Relaxed structures from a DFT study of Si on Ge's site at the 90° Shockley partial in Ge (Fd-3m)

They can include metastable forms and reference structures, such as a clean host or a free molecule. Learned potentials proposed many of the starting structures, and made any amorphous part.

The defect in the dipole's cell (Ge575Si, charge +2), relaxed in r2SCAN:
576
Lattice="19.6782 -19.7375 0.0104 21.9969 19.7375 -0.0297 0 0 16.0607" pbc="T T T"
Ge 20.5 -16.854 0.016
Ge 22.786 -16.02 0.015
Ge 15.729 -13.565 0.012
Ge 22.69 -13.557 0.01
Ge 18.048 -12.738 0.014
Ge 24.972 -12.694 0.007
Ge 11.008 -10.298 0.017
Ge 18.016 -10.268 0.01
Ge 24.944 -10.248 0.004
Ge 20.339 -9.452 0.007
Ge 20.372 -6.985 0.009
Ge 27.267 -6.991 -0.005
Ge 15.729 -6.16 0.003
Ge 22.696 -6.164 0.003
Ge 29.576 -6.191 0.016
Ge 8.616 -6.145 0.011
Ge 8.532 -3.668 0
Ge 15.834 -3.689 0.005
Ge 22.81 -3.699 0.004
Ge 29.609 -3.746 0.018
Ge 3.834 -2.879 0.022
Ge 18.205 -2.88 0.003
Ge 25.143 -2.878 -0.008
Ge 18.523 -0.425 0.012
Ge 1.129 0.414 0.031
Ge 20.857 0.415 -0.01
Ge 35.52 2.817 0.003
Ge 7.673 2.918 -0.003
Ge 21.156 2.871 0.003
Ge 14.36 3.019 0.018
Ge 30.622 3.583 0.038
Ge 23.502 3.699 0
Ge 37.823 3.705 -0.005
Ge 16.663 3.763 0.005
Ge 30.651 6.086 0.014
Ge 16.725 6.201 0.008
Ge 23.616 6.164 0
Ge 32.998 6.934 -0.01
Ge 19.031 7.003 0
Ge 25.956 6.972 0.001
Ge 25.988 9.444 -0.001
Ge 12.156 9.464 -0.015
Ge 19.052 9.455 0.003
Ge 14.46 10.254 0.023
Ge 21.357 10.278 -0.005
Ge 28.32 10.259 0.01
Ge 21.32 12.74 -0.008
Ge 28.295 12.738 -0.003
Ge 16.722 13.505 -0.016
Ge 23.626 13.561 -0.01
Ge 23.525 16.025 -0.012
Ge 18.893 16.832 -0.017
Ge 3.494 -0.413 0.083
Ge 7.952 0.449 0.074
Ge 14.432 12.687 0.056
Ge 31.918 -2.985 0.151
Ge 13.928 0.641 0.277
Ge 32.483 -0.643 0.682
Ge 11.606 0.648 1.306
Ge 34.794 -0.633 1.723
Ge 11.043 3.001 1.843
Ge 12.199 -6.085 1.945
Ge 12.236 -3.58 1.878
Ge 24.342 0.404 1.936
Ge 8.717 7.067 1.94
Ge 17.04 -16.854 2.022
Ge 19.337 -16.017 2.024
Ge 19.228 -13.556 2.018
Ge 26.122 -13.525 2
Ge 14.501 -12.796 2.019
Ge 21.532 -12.734 2.015
Ge 14.499 -10.298 2.011
Ge 21.498 -10.272 2.012
Ge 28.375 -10.247 1.983
Ge 16.837 -9.464 2.019
Ge 30.69 -9.493 2.003
Ge 9.84 -9.438 2.026
Ge 23.802 -9.44 2.012
Ge 30.681 -7.074 2.008
Ge 16.873 -6.983 2.023
Ge 23.832 -6.985 2.011
Ge 9.846 -6.928 2.014
Ge 19.217 -6.171 2.017
Ge 26.142 -6.169 2.003
Ge 5.036 -3.689 2.036
Ge 19.33 -3.701 2.022
Ge 26.237 -3.714 2.006
Ge 35.219 -3.022 2.009
Ge 21.678 -2.876 2.009
Ge 28.549 -2.913 2.039
Ge 7.359 -2.828 2.045
Ge 14.679 -2.817 1.99
Ge 28.809 -0.451 1.958
Ge 21.971 -0.418 1.991
Ge 17.492 0.421 2.042
Ge 39.366 0.417 1.986
Ge 4.263 2.888 2.016
Ge 17.721 2.88 2.018
Ge 24.663 2.86 1.995
Ge 34.17 3.531 2
Ge 27.056 3.642 1.988
Ge 20.043 3.701 2.012
Ge 6.511 3.768 1.982
Ge 13.274 3.898 1.998
Ge 27.133 6.126 1.997
Ge 34.158 6.053 1.993
Ge 20.151 6.163 2.009
Ge 13.299 6.305 2.011
Ge 29.493 6.92 2.038
Ge 15.611 7.033 2.015
Ge 22.471 6.99 2.006
Ge 29.511 9.425 2.016
Ge 15.613 9.462 2.026
Ge 22.506 9.456 2.006
Ge 17.907 10.278 2.009
Ge 24.827 10.276 2.004
Ge 17.867 12.725 2.007
Ge 24.801 12.746 2.002
Ge 20.157 13.553 2.001
Ge 27.121 13.578 2.004
Ge 20.05 16.008 1.991
Ge 22.333 16.845 1.993
Ge 22.015 19.31 2.001
Ge 32.971 -6.282 2.101
Ge 15.178 -0.384 2.088
Ge 4.671 0.433 2.089
Ge 31.712 2.762 2.113
Ge 32.952 -3.858 2.159
Ge 7.084 -0.357 2.198
Ge 31.101 0.353 2.416
Ge 11.742 -0.358 3.609
Ge 35.758 0.352 3.826
Ge 11.132 -2.767 3.912
Ge 38.172 -0.438 3.936
Ge 27.666 0.38 3.937
Ge 9.89 3.853 3.865
Ge 9.872 6.277 3.925
Ge 20.508 -16.85 4.032
Ge 22.791 -16.013 4.033
Ge 15.722 -13.583 4.021
Ge 22.685 -13.558 4.024
Ge 18.043 -12.752 4.023
Ge 24.976 -12.73 4.018
Ge 11.006 -10.305 4.029
Ge 18.017 -10.282 4.022
Ge 24.935 -10.282 4.016
Ge 20.338 -9.461 4.019
Ge 27.23 -9.467 3.998
Ge 13.333 -9.43 4.01
Ge 20.374 -6.995 4.02
Ge 27.232 -7.037 4.01
Ge 13.351 -6.926 3.987
Ge 29.543 -6.306 4.012
Ge 22.693 -6.167 4.016
Ge 8.686 -6.058 4.032
Ge 15.712 -6.132 4.028
Ge 29.569 -3.9 4.029
Ge 36.331 -3.773 4.043
Ge 22.803 -3.706 4.015
Ge 15.791 -3.649 4.037
Ge 8.673 -3.536 4.025
Ge 3.805 -2.889 4.033
Ge 18.185 -2.866 4.031
Ge 25.123 -2.884 4.008
Ge 3.475 -0.423 4.038
Ge 25.352 -0.425 3.984
Ge 1.149 0.422 4.012
Ge 20.875 0.413 4.034
Ge 28.166 2.812 4.036
Ge 35.483 2.824 3.981
Ge 14.294 2.91 3.983
Ge 21.17 2.871 4.016
Ge 7.622 3.018 4.016
Ge 16.607 3.709 4.019
Ge 23.518 3.695 4.003
Ge 37.806 3.684 3.989
Ge 16.701 6.165 4.022
Ge 23.628 6.166 4.008
Ge 32.998 6.923 4.011
Ge 19.012 6.98 4.014
Ge 25.972 6.976 4.003
Ge 12.161 7.071 4.017
Ge 19.041 9.436 4.013
Ge 12.152 9.49 4.022
Ge 26.008 9.458 4.006
Ge 14.468 10.243 4.042
Ge 21.345 10.267 4.013
Ge 28.345 10.293 4.014
Ge 21.31 12.729 4.009
Ge 28.342 12.79 4.007
Ge 16.721 13.52 4.025
Ge 23.615 13.551 4.007
Ge 23.504 16.012 4.001
Ge 18.901 16.845 3.998
Ge 18.504 -0.41 4.089
Ge 14.035 0.446 4.067
Ge 30.609 3.574 4.148
Ge 30.645 6.08 4.081
Ge 14.448 12.666 4.075
Ge 31.8 -3.005 4.181
Ge 8.049 0.629 4.301
Ge 31.238 -0.653 4.718
Ge 10.36 0.637 5.343
Ge 28.917 -0.646 5.749
Ge 39.349 0.408 5.941
Ge 10.923 2.98 5.873
Ge 17.012 -16.864 6.033
Ge 19.318 -16.03 6.037
Ge 19.217 -13.566 6.035
Ge 26.12 -13.509 6.04
Ge 14.549 -12.743 6.028
Ge 21.523 -12.745 6.033
Ge 14.523 -10.264 6.015
Ge 21.487 -10.283 6.031
Ge 28.383 -10.257 6.002
Ge 23.791 -9.459 6.022
Ge 30.685 -9.462 6.038
Ge 9.839 -9.445 6.038
Ge 16.856 -9.449 6.027
Ge 16.888 -6.977 6.024
Ge 23.813 -7.008 6.026
Ge 30.678 -7.04 6.044
Ge 9.846 -6.94 6.036
Ge 19.229 -6.169 6.025
Ge 26.119 -6.206 6.018
Ge 12.193 -6.093 6.011
Ge 26.182 -3.768 6.021
Ge 5.019 -3.71 6.03
Ge 19.345 -3.704 6.027
Ge 12.222 -3.589 5.986
Ge 28.483 -3.023 6.014
Ge 21.692 -2.876 6.026
Ge 35.169 -2.923 6.028
Ge 7.323 -2.823 6.022
Ge 34.891 -0.453 5.95
Ge 21.989 -0.42 6.036
Ge 24.322 0.42 6.015
Ge 4.269 2.9 6.03
Ge 17.708 2.873 6.03
Ge 24.64 2.875 6.023
Ge 13.233 3.743 6
Ge 20.039 3.694 6.019
Ge 27.012 3.681 6.023
Ge 34.312 3.663 6.025
Ge 6.522 3.791 6.045
Ge 34.227 6.14 6.015
Ge 13.267 6.19 6.011
Ge 20.149 6.159 6.022
Ge 27.115 6.153 6.024
Ge 8.732 7.046 5.959
Ge 15.576 6.987 6.03
Ge 22.473 6.98 6.016
Ge 15.596 9.429 6.046
Ge 22.505 9.447 6.018
Ge 29.501 9.45 6.031
Ge 17.899 10.244 6.022
Ge 24.827 10.263 6.015
Ge 17.871 12.69 6.018
Ge 24.795 12.733 6.011
Ge 20.153 13.553 6.015
Ge 27.114 13.559 6.013
Ge 20.055 16.015 6.011
Ge 22.341 16.849 6.01
Ge 22.035 19.319 5.983
Ge 32.978 -6.267 6.087
Ge 32.951 -3.844 6.141
Ge 14.634 -2.816 6.069
Ge 6.804 -0.384 6.131
Ge 4.502 0.43 6.07
Ge 17.32 0.427 6.097
Ge 31.988 2.799 6.137
Ge 29.468 6.961 6.054
Ge 14.895 -0.347 6.205
Ge 32.614 0.386 6.434
Ge 10.229 -0.391 7.622
Ge 10.856 -2.804 7.918
Ge 27.952 0.336 7.855
Ge 36.039 0.379 7.924
Ge 9.892 3.841 7.914
Ge 20.5 -16.854 8.046
Ge 22.786 -16.02 8.046
Ge 15.73 -13.564 8.043
Ge 22.69 -13.557 8.041
Ge 18.048 -12.738 8.044
Ge 24.972 -12.694 8.038
Ge 11.008 -10.298 8.048
Ge 18.017 -10.268 8.041
Ge 24.944 -10.248 8.034
Ge 13.343 -9.456 8.025
Ge 20.339 -9.451 8.038
Ge 27.247 -9.432 8.009
Ge 13.376 -6.967 8.002
Ge 20.372 -6.985 8.039
Ge 27.268 -6.991 8.027
Ge 15.729 -6.16 8.033
Ge 22.696 -6.164 8.034
Ge 29.576 -6.191 8.046
Ge 8.616 -6.145 8.041
Ge 36.316 -3.795 8.014
Ge 8.532 -3.668 8.03
Ge 15.834 -3.689 8.035
Ge 22.811 -3.699 8.04
Ge 18.205 -2.88 8.033
Ge 25.144 -2.878 8.03
Ge 18.523 -0.425 8.042
Ge 25.526 -0.432 7.959
Ge 38.341 -0.435 7.985
Ge 20.857 0.415 8.021
Ge 28.212 2.807 7.991
Ge 35.52 2.818 8.034
Ge 7.673 2.918 8.028
Ge 21.157 2.871 8.033
Ge 14.36 3.019 8.048
Ge 23.503 3.699 8.03
Ge 37.823 3.705 8.026
Ge 16.663 3.763 8.035
Ge 30.651 6.087 8.045
Ge 16.725 6.201 8.039
Ge 23.616 6.164 8.031
Ge 9.864 6.263 7.968
Ge 32.998 6.934 8.02
Ge 12.164 7.04 8.013
Ge 19.031 7.003 8.03
Ge 25.956 6.972 8.032
Ge 25.988 9.444 8.029
Ge 12.156 9.463 8.022
Ge 19.052 9.455 8.033
Ge 21.357 10.278 8.025
Ge 28.32 10.259 8.041
Ge 21.32 12.74 8.023
Ge 28.294 12.738 8.027
Ge 16.722 13.505 8.016
Ge 23.626 13.561 8.021
Ge 23.525 16.025 8.019
Ge 18.893 16.832 8.017
Ge 29.61 -3.746 8.066
Ge 3.834 -2.879 8.053
Ge 3.494 -0.413 8.114
Ge 1.129 0.414 8.062
Ge 7.952 0.448 8.105
Ge 30.622 3.584 8.07
Ge 14.46 10.253 8.054
Ge 14.433 12.687 8.086
Ge 31.92 -2.984 8.182
Ge 13.928 0.641 8.307
Ge 32.483 -0.642 8.713
Ge 11.606 0.648 9.337
Ge 34.794 -0.632 9.754
Ge 12.235 -3.58 9.908
Ge 11.044 3 9.874
Ge 19.228 -13.556 10.049
Ge 26.122 -13.524 10.031
Ge 14.501 -12.796 10.049
Ge 21.533 -12.733 10.046
Ge 14.499 -10.298 10.041
Ge 21.498 -10.272 10.043
Ge 28.375 -10.246 10.014
Ge 16.836 -9.464 10.05
Ge 30.688 -9.486 10.038
Ge 23.802 -9.44 10.043
Ge 30.678 -7.064 10.045
Ge 23.831 -6.985 10.042
Ge 9.846 -6.928 10.044
Ge 19.216 -6.171 10.048
Ge 26.141 -6.169 10.035
Ge 12.199 -6.085 9.975
Ge 26.245 -3.715 10.043
Ge 35.214 -3.022 10.044
Ge 21.675 -2.876 10.041
Ge 14.678 -2.817 10.02
Ge 28.811 -0.461 9.995
Ge 21.97 -0.418 10.022
Ge 24.342 0.404 9.967
Ge 39.367 0.418 10.017
Ge 4.264 2.888 10.046
Ge 17.721 2.88 10.048
Ge 24.662 2.86 10.025
Ge 34.17 3.53 10.031
Ge 27.055 3.644 10.02
Ge 20.042 3.701 10.042
Ge 6.511 3.769 10.012
Ge 13.274 3.897 10.029
Ge 27.132 6.127 10.028
Ge 34.158 6.052 10.023
Ge 20.151 6.162 10.039
Ge 13.3 6.303 10.043
Ge 15.611 7.033 10.046
Ge 22.47 6.991 10.036
Ge 8.717 7.068 9.971
Ge 29.51 9.425 10.046
Ge 22.506 9.456 10.037
Ge 17.908 10.277 10.04
Ge 24.827 10.277 10.034
Ge 17.867 12.725 10.038
Ge 24.801 12.746 10.032
Ge 20.157 13.553 10.032
Ge 27.121 13.578 10.035
Ge 20.051 16.008 10.023
Ge 22.334 16.845 10.024
Ge 22.016 19.311 10.032
Ge 17.041 -16.854 10.052
Ge 19.338 -16.017 10.055
Ge 9.84 -9.438 10.057
Ge 16.873 -6.983 10.053
Ge 32.971 -6.282 10.13
Ge 5.037 -3.689 10.066
Ge 19.327 -3.701 10.053
Ge 28.567 -2.929 10.106
Ge 7.36 -2.828 10.075
Ge 15.178 -0.385 10.119
Ge 4.671 0.434 10.119
Ge 17.492 0.421 10.072
Ge 31.712 2.761 10.144
Ge 29.493 6.92 10.068
Ge 15.613 9.462 10.057
Ge 32.945 -3.859 10.194
Ge 7.084 -0.357 10.229
Ge 31.102 0.352 10.448
Ge 11.742 -0.358 11.639
Ge 11.132 -2.767 11.942
Ge 35.758 0.353 11.856
Ge 9.89 3.853 11.895
Ge 24.978 -12.726 12.048
Ge 24.94 -10.277 12.046
Ge 20.338 -9.461 12.05
Ge 27.235 -9.459 12.029
Ge 13.333 -9.431 12.04
Ge 20.373 -6.995 12.05
Ge 27.24 -7.028 12.04
Ge 13.35 -6.926 12.018
Ge 29.543 -6.259 12.042
Ge 22.692 -6.167 12.046
Ge 22.801 -3.706 12.045
Ge 25.122 -2.886 12.039
Ge 25.352 -0.427 12.015
Ge 38.172 -0.438 11.966
Ge 1.15 0.423 12.043
Ge 27.665 0.38 11.967
Ge 35.484 2.824 12.011
Ge 14.295 2.908 12.014
Ge 21.169 2.871 12.046
Ge 7.622 3.018 12.046
Ge 16.607 3.709 12.049
Ge 23.517 3.696 12.033
Ge 37.806 3.684 12.02
Ge 23.628 6.166 12.039
Ge 9.872 6.277 11.955
Ge 32.997 6.923 12.042
Ge 19.012 6.98 12.044
Ge 25.971 6.978 12.033
Ge 12.161 7.072 12.047
Ge 19.042 9.436 12.043
Ge 26.007 9.459 12.036
Ge 21.346 10.267 12.044
Ge 28.345 10.293 12.045
Ge 21.311 12.729 12.04
Ge 28.342 12.791 12.037
Ge 23.615 13.551 12.037
Ge 23.505 16.012 12.031
Ge 18.9 16.845 12.029
Ge 20.509 -16.849 12.062
Ge 22.792 -16.011 12.063
Ge 15.722 -13.583 12.051
Ge 22.687 -13.555 12.054
Ge 18.043 -12.751 12.054
Ge 11.006 -10.305 12.059
Ge 18.017 -10.282 12.052
Ge 8.686 -6.058 12.063
Ge 15.711 -6.132 12.058
Si 29.571 -3.892 12.061
Ge 36.331 -3.773 12.074
Ge 15.789 -3.65 12.067
Ge 8.673 -3.536 12.056
Ge 3.806 -2.888 12.063
Ge 18.182 -2.865 12.061
Ge 3.476 -0.422 12.068
Ge 18.503 -0.41 12.119
Ge 14.035 0.445 12.097
Ge 20.874 0.413 12.065
Ge 28.165 2.812 12.066
Ge 30.645 6.079 12.111
Ge 16.702 6.165 12.052
Ge 12.152 9.492 12.053
Ge 14.468 10.244 12.072
Ge 14.448 12.667 12.105
Ge 16.721 13.52 12.055
Ge 31.766 -3.023 12.21
Ge 30.608 3.574 12.178
Ge 8.049 0.629 12.331
Ge 31.234 -0.658 12.747
Ge 10.36 0.637 13.373
Ge 28.915 -0.652 13.775
Ge 10.924 2.98 13.903
Ge 14.523 -10.264 14.045
Ge 28.383 -10.256 14.032
Ge 26.118 -6.206 14.047
Ge 12.193 -6.093 14.041
Ge 26.188 -3.769 14.047
Ge 12.222 -3.59 14.017
Ge 28.498 -3.039 14.009
Ge 34.891 -0.454 13.979
Ge 24.321 0.421 14.044
Ge 39.349 0.408 13.971
Ge 13.234 3.742 14.03
Ge 34.226 6.139 14.045
Ge 13.268 6.189 14.039
Ge 8.732 7.047 13.989
Ge 22.472 6.98 14.047
Ge 22.505 9.447 14.048
Ge 24.827 10.263 14.046
Ge 17.871 12.69 14.048
Ge 24.795 12.733 14.042
Ge 20.153 13.553 14.045
Ge 27.114 13.56 14.043
Ge 20.056 16.015 14.04
Ge 22.342 16.849 14.04
Ge 22.036 19.319 14.013
Ge 17.012 -16.863 14.063
Ge 19.318 -16.03 14.067
Ge 19.217 -13.566 14.065
Ge 26.121 -13.508 14.07
Ge 14.548 -12.744 14.059
Ge 21.524 -12.745 14.063
Ge 21.487 -10.283 14.061
Ge 23.791 -9.459 14.053
Ge 30.683 -9.454 14.064
Ge 9.839 -9.445 14.068
Ge 16.855 -9.449 14.057
Ge 16.887 -6.978 14.055
Ge 23.813 -7.008 14.056
Ge 30.674 -7.03 14.068
Ge 9.846 -6.94 14.066
Ge 32.978 -6.267 14.118
Ge 19.228 -6.169 14.056
Ge 5.02 -3.71 14.061
Ge 19.342 -3.704 14.057
Ge 21.688 -2.876 14.054
Ge 35.164 -2.923 14.054
Ge 7.323 -2.823 14.052
Ge 14.633 -2.816 14.099
Ge 21.988 -0.42 14.066
Ge 4.502 0.431 14.101
Ge 17.32 0.427 14.128
Ge 4.269 2.901 14.06
Ge 17.708 2.873 14.06
Ge 24.639 2.875 14.053
Ge 20.039 3.694 14.05
Ge 27.01 3.684 14.051
Ge 34.311 3.662 14.055
Ge 6.522 3.792 14.075
Ge 20.149 6.159 14.052
Ge 27.115 6.155 14.053
Ge 15.576 6.987 14.06
Ge 29.467 6.962 14.084
Ge 15.596 9.429 14.076
Ge 29.501 9.45 14.061
Ge 17.899 10.244 14.052
Ge 32.944 -3.845 14.167
Ge 6.805 -0.384 14.162
Ge 14.895 -0.348 14.236
Ge 31.987 2.795 14.166
Ge 32.612 0.381 14.461
Ge 10.229 -0.391 15.652
Ge 10.856 -2.804 15.949
Ge 27.949 0.338 15.878
Ge 9.892 3.841 15.944
Ge 27.247 -9.433 16.04
Ge 13.376 -6.967 16.033
Ge 36.316 -3.795 16.039
Ge 25.524 -0.432 15.988
Ge 38.34 -0.435 16.014
Ge 36.038 0.379 15.953
Ge 28.212 2.807 16.016
Ge 9.864 6.264 15.998
Ge 12.164 7.04 16.04
Ge 13.343 -9.456 16.055
